Relaxed structures: F-43m CdS(100) on Pnma CsPbBr3(010)

4 cells of CdS(100) on 1 of CsPbBr3(010), with [01-1] along [001]; the film is strained by +1.7% and −4.2% in the plane and +1.9% along its normal. The learned potential PET-MAD placed the film on the substrate, for up to three pairs of terminations. DFT then relaxed up to 6 Å on each side of the interface, with the rest of the substrate held and the rest of the film rigid, and the same atoms of each slab alone.

The interface (24 Br, 32 Cd, 8 Cs, 8 Pb and 32 S atoms), relaxed in r2SCAN+rVV10:
104
Lattice="7.9385 0 0 0 8.429 0 0 0 60.48" pbc="T T F"
Br 0.334 0.029 7.925
Br 3.622 4.257 7.929
Cs 7.91 3.66 8.212
Cs 4.011 7.874 8.212
Br 5.485 1.664 10.531
Br 6.424 5.88 10.534
Pb 0.011 8.424 10.848
Pb 3.96 4.213 10.852
Br 1.503 2.573 11.321
Br 2.468 6.785 11.321
Cs 3.791 0.582 13.883
Br 4.482 4.184 13.883
Cs 0.179 4.796 13.883
Br 7.426 8.398 13.883
Br 1.507 2.561 16.414
Br 2.463 6.776 16.414
Pb 0 0 16.823
Pb 3.969 4.215 16.823
Br 5.476 1.653 17.231
Br 6.432 5.868 17.231
Br 0.513 0.031 19.762
Cs 7.76 3.633 19.762
Br 3.457 4.245 19.762
Cs 4.148 7.847 19.762
Br 5.476 1.653 22.293
Br 6.432 5.868 22.293
Pb 0 0 22.701
Pb 3.969 4.215 22.701
Br 1.507 2.561 23.109
Br 2.463 6.776 23.109
Cs 3.841 0.614 25.385
Cs 0.159 4.843 25.39
Br 7.692 0.044 25.712
Br 4.212 4.256 25.716
Br 1.394 2.968 28.243
Br 2.578 7.181 28.241
Br 5.424 1.549 28.382
Br 6.489 5.767 28.38
Pb 0.016 0.106 29.12
Pb 3.959 4.319 29.112
Cd 3.966 0.117 30.243
Cd 0.004 4.333 30.242
S 7.735 2.111 31.348
S 4.173 6.324 31.345
S 3.738 2.348 31.352
S 0.23 6.563 31.353
Cd 1.77 2.217 32.932
Cd 5.743 2.253 32.907
Cd 2.201 6.431 32.931
Cd 6.163 6.468 32.907
S 1.992 0.114 34.335
S 5.949 0.139 34.323
S 1.979 4.33 34.335
S 5.961 4.353 34.323
Cd 0.001 0.127 35.889
Cd 3.97 0.127 35.889
Cd 0.001 4.341 35.889
Cd 3.97 4.341 35.889
S 0 2.234 37.305
S 3.97 2.234 37.305
S 0 6.448 37.305
S 3.97 6.448 37.305
Cd 1.985 2.234 38.876
Cd 5.955 2.234 38.876
Cd 1.985 6.448 38.876
Cd 5.955 6.448 38.876
S 1.985 0.126 40.292
S 5.954 0.126 40.292
S 1.985 4.341 40.292
S 5.954 4.341 40.292
Cd 0.001 0.127 41.862
Cd 3.97 0.127 41.862
Cd 0.001 4.341 41.862
Cd 3.97 4.341 41.862
S 0 2.234 43.278
S 3.97 2.234 43.278
S 0 6.448 43.278
S 3.97 6.448 43.278
Cd 1.985 2.234 44.849
Cd 5.955 2.234 44.849
Cd 1.985 6.448 44.849
Cd 5.955 6.448 44.849
S 1.985 0.126 46.265
S 5.954 0.126 46.265
S 1.985 4.341 46.265
S 5.954 4.341 46.265
Cd 0.001 0.127 47.835
Cd 3.97 0.127 47.835
Cd 0.001 4.341 47.835
Cd 3.97 4.341 47.835
S 0 2.221 49.239
S 3.966 2.247 49.239
S 3.969 6.436 49.239
S 7.935 6.462 49.239
Cd 1.984 2.231 50.818
Cd 5.953 2.234 50.814
Cd 1.984 6.448 50.814
Cd 5.953 6.446 50.818
S 2.31 0.125 52.272
S 5.635 0.127 52.267
S 1.666 4.341 52.267
S 6.279 4.34 52.272
Cd 0.003 0.117 52.526
Cd 3.972 4.332 52.526

The strained slab of F-43m CdS(100) alone (32 Cd and 32 S atoms), relaxed in r2SCAN+rVV10:
64
Lattice="7.9385 0 0 0 8.429 0 0 0 34.56" pbc="T T F"
Cd 3.969 0.135 6.577
Cd -0.001 4.35 6.578
S 0.003 2.017 6.763
S 3.969 2.466 6.773
S 3.972 6.231 6.764
S -0.001 6.681 6.773
Cd 1.982 2.232 8.355
Cd 5.959 2.233 8.35
Cd 1.99 6.447 8.351
Cd 5.952 6.446 8.355
S 1.998 0.124 9.791
S 5.947 0.127 9.791
S 1.978 4.341 9.791
S 5.967 4.339 9.791
Cd 0.004 0.119 11.345
Cd 3.974 0.119 11.345
Cd 0.004 4.334 11.345
Cd 3.974 4.334 11.345
S 0.004 2.227 12.762
S 3.973 2.227 12.762
S 0.004 6.441 12.762
S 3.973 6.441 12.762
Cd 1.989 2.227 14.332
Cd 5.958 2.227 14.332
Cd 1.989 6.441 14.332
Cd 5.958 6.441 14.332
S 1.989 0.119 15.748
S 5.958 0.119 15.748
S 1.989 4.334 15.748
S 5.958 4.334 15.748
Cd 0.004 0.119 17.319
Cd 3.974 0.119 17.319
Cd 0.004 4.334 17.319
Cd 3.974 4.334 17.319
S 0.004 2.227 18.735
S 3.973 2.227 18.735
S 0.004 6.441 18.735
S 3.973 6.441 18.735
Cd 1.989 2.227 20.305
Cd 5.958 2.227 20.305
Cd 1.989 6.441 20.305
Cd 5.958 6.441 20.305
S 1.989 0.119 21.721
S 5.958 0.119 21.721
S 1.989 4.334 21.721
S 5.958 4.334 21.721
Cd 0.004 0.119 23.292
Cd 3.974 0.119 23.292
Cd 0.004 4.334 23.292
Cd 3.974 4.334 23.292
S 0.003 2.214 24.696
S 3.97 2.24 24.695
S 3.973 6.428 24.696
S 0.001 6.454 24.695
Cd 1.988 2.224 26.275
Cd 5.957 2.227 26.27
Cd 1.988 6.441 26.27
Cd 5.957 6.439 26.275
S 2.314 0.118 27.728
S 5.638 0.119 27.724
S 1.669 4.334 27.724
S 6.283 4.333 27.728
Cd 0.007 0.11 27.983
Cd 3.976 4.324 27.983

The interface (24 Br, 32 Cd, 8 Cs, 8 Pb and 32 S atoms), relaxed in r2SCAN+rVV10:
104
Lattice="7.9385 0 0 0 8.429 0 0 0 60.48" pbc="T T F"
Br 0.334 0.029 6.7
Br 3.622 4.257 6.705
Cs 7.91 3.66 6.987
Cs 4.011 7.874 6.987
Br 5.485 1.664 9.306
Br 6.424 5.88 9.309
Pb 3.96 4.213 9.627
Pb 0.011 8.424 9.624
Br 1.503 2.573 10.097
Br 2.468 6.785 10.096
Cs 3.791 0.582 12.659
Br 4.482 4.184 12.659
Cs 0.179 4.796 12.659
Br 7.426 8.398 12.659
Br 1.507 2.561 15.19
Br 2.463 6.776 15.19
Pb 0 0 15.598
Pb 3.969 4.215 15.598
Br 5.476 1.653 16.006
Br 6.432 5.868 16.006
Br 0.513 0.031 18.537
Cs 7.76 3.633 18.537
Br 3.457 4.245 18.537
Cs 4.148 7.847 18.537
Br 5.476 1.653 21.068
Br 6.432 5.868 21.068
Pb 0 0 21.476
Pb 3.969 4.215 21.476
Br 1.507 2.561 21.885
Br 2.463 6.776 21.885
Cs 3.808 0.616 24.227
Cs 0.162 4.83 24.224
Br 4.583 4.199 24.425
Br 7.333 8.427 24.443
Br 1.693 2.452 26.516
Br 2.295 6.639 26.5
Pb 0.199 0.227 27.584
Pb 3.804 4.437 27.588
Br 3.963 1.794 29.52
Br 7.891 6.017 29.512
S 7.883 1.978 29.597
S 3.969 6.185 29.607
Cd 6.073 1.53 31.207
Cd 1.826 1.718 31.181
Cd 5.786 5.748 31.211
Cd 2.083 5.928 31.183
S 5.935 3.682 32.619
S 1.966 3.833 32.598
S 5.923 7.899 32.621
S 1.949 8.049 32.594
Cd 3.946 3.787 34.167
Cd 7.923 3.799 34.165
Cd 3.93 8.014 34.164
Cd 7.912 8.002 34.168
S 3.943 1.683 35.58
S 7.912 1.683 35.58
S 3.943 5.898 35.58
S 7.912 5.898 35.58
Cd 1.959 1.683 37.151
Cd 5.928 1.683 37.151
Cd 1.959 5.898 37.151
Cd 5.928 5.898 37.151
S 1.958 3.791 38.567
S 5.928 3.791 38.567
S 1.958 8.005 38.567
S 5.928 8.005 38.567
Cd 3.943 3.791 40.137
Cd 7.912 3.791 40.137
Cd 3.943 8.005 40.137
Cd 7.912 8.005 40.137
S 3.943 1.683 41.553
S 7.912 1.683 41.553
S 3.943 5.898 41.553
S 7.912 5.898 41.553
Cd 1.959 1.683 43.124
Cd 5.928 1.683 43.124
Cd 1.959 5.898 43.124
Cd 5.928 5.898 43.124
S 1.958 3.791 44.54
S 5.928 3.791 44.54
S 1.958 8.005 44.54
S 5.928 8.005 44.54
Cd 3.943 3.791 46.111
Cd 7.912 3.791 46.111
Cd 3.943 8.005 46.111
Cd 7.912 8.005 46.111
S 3.943 1.683 47.527
S 7.912 1.683 47.527
S 3.943 5.898 47.527
S 7.912 5.898 47.527
Cd 1.937 1.688 49.09
Cd 5.948 1.683 49.086
Cd 1.979 5.897 49.086
Cd 5.906 5.902 49.09
S 1.971 3.796 50.517
S 5.937 3.789 50.512
S 1.968 8.003 50.512
S 5.941 8.01 50.517
Cd 3.962 0.071 52.011
Cd 3.97 3.288 52.017
Cd 7.932 4.285 52.011
Cd 0.001 7.503 52.017
S 3.847 1.675 53.759
S 7.816 5.889 53.759

The strained slab of F-43m CdS(100) alone (32 Cd and 32 S atoms), relaxed in r2SCAN+rVV10:
64
Lattice="7.9385 0 0 0 8.429 0 0 0 38.4" pbc="T T F"
S 7.906 1.688 7.035
S 3.961 5.99 7.041
Cd 6.357 1.3 8.794
Cd 1.514 2.022 8.81
Cd 5.492 5.525 8.798
Cd 2.394 6.245 8.813
S 5.937 3.516 10.197
S 1.97 4.05 10.199
S 5.913 7.731 10.212
S 1.94 8.266 10.212
Cd 3.953 3.776 11.756
Cd 7.916 3.809 11.753
Cd 3.933 8.023 11.759
Cd 7.897 7.991 11.762
S 3.941 1.684 13.177
S 7.911 1.684 13.177
S 3.941 5.899 13.177
S 7.911 5.899 13.177
Cd 1.957 1.684 14.747
Cd 5.926 1.684 14.747
Cd 1.957 5.899 14.747
Cd 5.926 5.899 14.747
S 1.957 3.791 16.164
S 5.926 3.791 16.164
S 1.957 8.006 16.164
S 5.926 8.006 16.164
Cd 3.942 3.791 17.734
Cd 7.911 3.791 17.734
Cd 3.942 8.006 17.734
Cd 7.911 8.006 17.734
S 3.941 1.684 19.15
S 7.911 1.684 19.15
S 3.941 5.899 19.15
S 7.911 5.899 19.15
Cd 1.957 1.684 20.721
Cd 5.926 1.684 20.721
Cd 1.957 5.899 20.721
Cd 5.926 5.899 20.721
S 1.957 3.791 22.137
S 5.926 3.791 22.137
S 1.957 8.006 22.137
S 5.926 8.006 22.137
Cd 3.942 3.791 23.707
Cd 7.911 3.791 23.707
Cd 3.942 8.006 23.707
Cd 7.911 8.006 23.707
S 3.941 1.684 25.124
S 7.911 1.684 25.124
S 3.941 5.899 25.124
S 7.911 5.899 25.124
Cd 1.935 1.688 26.687
Cd 5.947 1.684 26.683
Cd 1.978 5.898 26.683
Cd 5.904 5.903 26.687
S 1.97 3.796 28.114
S 5.936 3.79 28.109
S 1.966 8.004 28.109
S 5.939 8.011 28.114
Cd 3.961 0.072 29.608
Cd 3.969 3.289 29.613
Cd 7.93 4.286 29.608
Cd 0 7.504 29.613
S 3.846 1.676 31.356
S 7.815 5.89 31.356

The interface (24 Br, 32 Cd, 8 Cs, 8 Pb and 32 S atoms), relaxed in r2SCAN+rVV10:
104
Lattice="7.9385 0 0 0 8.429 0 0 0 60.48" pbc="T T F"
Br 1.505 2.503 7.673
Br 2.477 6.724 7.673
Pb 3.928 4.142 7.896
Pb 0.044 8.354 7.896
Br 5.606 1.722 8.454
Br 6.309 5.936 8.461
Br 0.515 0.004 10.722
Br 3.457 4.221 10.726
Cs 7.768 3.653 10.772
Cs 4.153 7.87 10.771
Br 5.476 1.653 13.318
Br 6.432 5.868 13.318
Pb 0 0 13.726
Pb 3.969 4.215 13.726
Br 1.507 2.561 14.135
Br 2.463 6.776 14.135
Cs 3.791 0.582 16.666
Br 4.482 4.184 16.666
Cs 0.179 4.796 16.666
Br 7.426 8.398 16.666
Br 1.507 2.561 19.197
Br 2.463 6.776 19.197
Pb 0 0 19.605
Pb 3.969 4.215 19.605
Br 5.476 1.653 20.013
Br 6.432 5.868 20.013
Br 0.513 0.031 22.544
Cs 7.76 3.633 22.544
Br 3.457 4.245 22.544
Cs 4.148 7.847 22.544
Br 5.438 1.587 25.171
Br 6.437 5.798 25.17
Pb 3.927 4.168 25.505
Pb 7.936 8.381 25.485
Br 2.482 6.761 25.819
Br 1.453 2.558 25.868
Br 7.703 8.37 28.434
Cs 3.801 0.354 28.504
Br 4.303 4.164 28.477
Cs 7.924 4.559 28.552
Cd 3.365 4.316 31.082
Cd 7.214 0.097 31.157
S 3.1 2 31.611
S 7.076 2.438 31.583
S 7.072 6.195 31.642
S 3.111 6.644 31.556
Cd 1.119 2.239 33.183
Cd 5.105 2.203 33.18
Cd 1.156 6.412 33.176
Cd 5.075 6.445 33.189
S 1.114 0.108 34.596
S 5.099 0.11 34.613
S 1.133 4.326 34.617
S 5.079 4.321 34.603
Cd 3.107 0.106 36.164
Cd 7.076 0.106 36.164
Cd 3.107 4.32 36.164
Cd 7.076 4.32 36.164
S 3.107 2.213 37.58
S 7.076 2.213 37.58
S 3.107 6.428 37.58
S 7.076 6.428 37.58
Cd 1.122 2.213 39.151
Cd 5.091 2.213 39.151
Cd 1.122 6.428 39.151
Cd 5.091 6.428 39.151
S 1.122 0.106 40.567
S 5.091 0.106 40.567
S 1.122 4.32 40.567
S 5.091 4.32 40.567
Cd 3.107 0.106 42.137
Cd 7.076 0.106 42.137
Cd 3.107 4.32 42.137
Cd 7.076 4.32 42.137
S 3.107 2.213 43.553
S 7.076 2.213 43.553
S 3.107 6.428 43.553
S 7.076 6.428 43.553
Cd 1.122 2.213 45.124
Cd 5.091 2.213 45.124
Cd 1.122 6.428 45.124
Cd 5.091 6.428 45.124
S 1.122 0.106 46.54
S 5.091 0.106 46.54
S 1.122 4.32 46.54
S 5.091 4.32 46.54
Cd 3.107 0.106 48.11
Cd 7.076 0.106 48.11
Cd 3.107 4.32 48.11
Cd 7.076 4.32 48.11
S 3.106 2.2 49.514
S 7.072 2.227 49.514
S 3.103 6.441 49.514
S 7.075 6.415 49.514
Cd 1.121 2.213 51.089
Cd 5.09 2.211 51.093
Cd 1.121 6.425 51.093
Cd 5.09 6.428 51.089
S 0.802 0.106 52.542
S 5.416 0.105 52.547
S 1.447 4.319 52.547
S 4.772 4.321 52.542
Cd 3.109 0.097 52.801
Cd 7.078 4.311 52.801
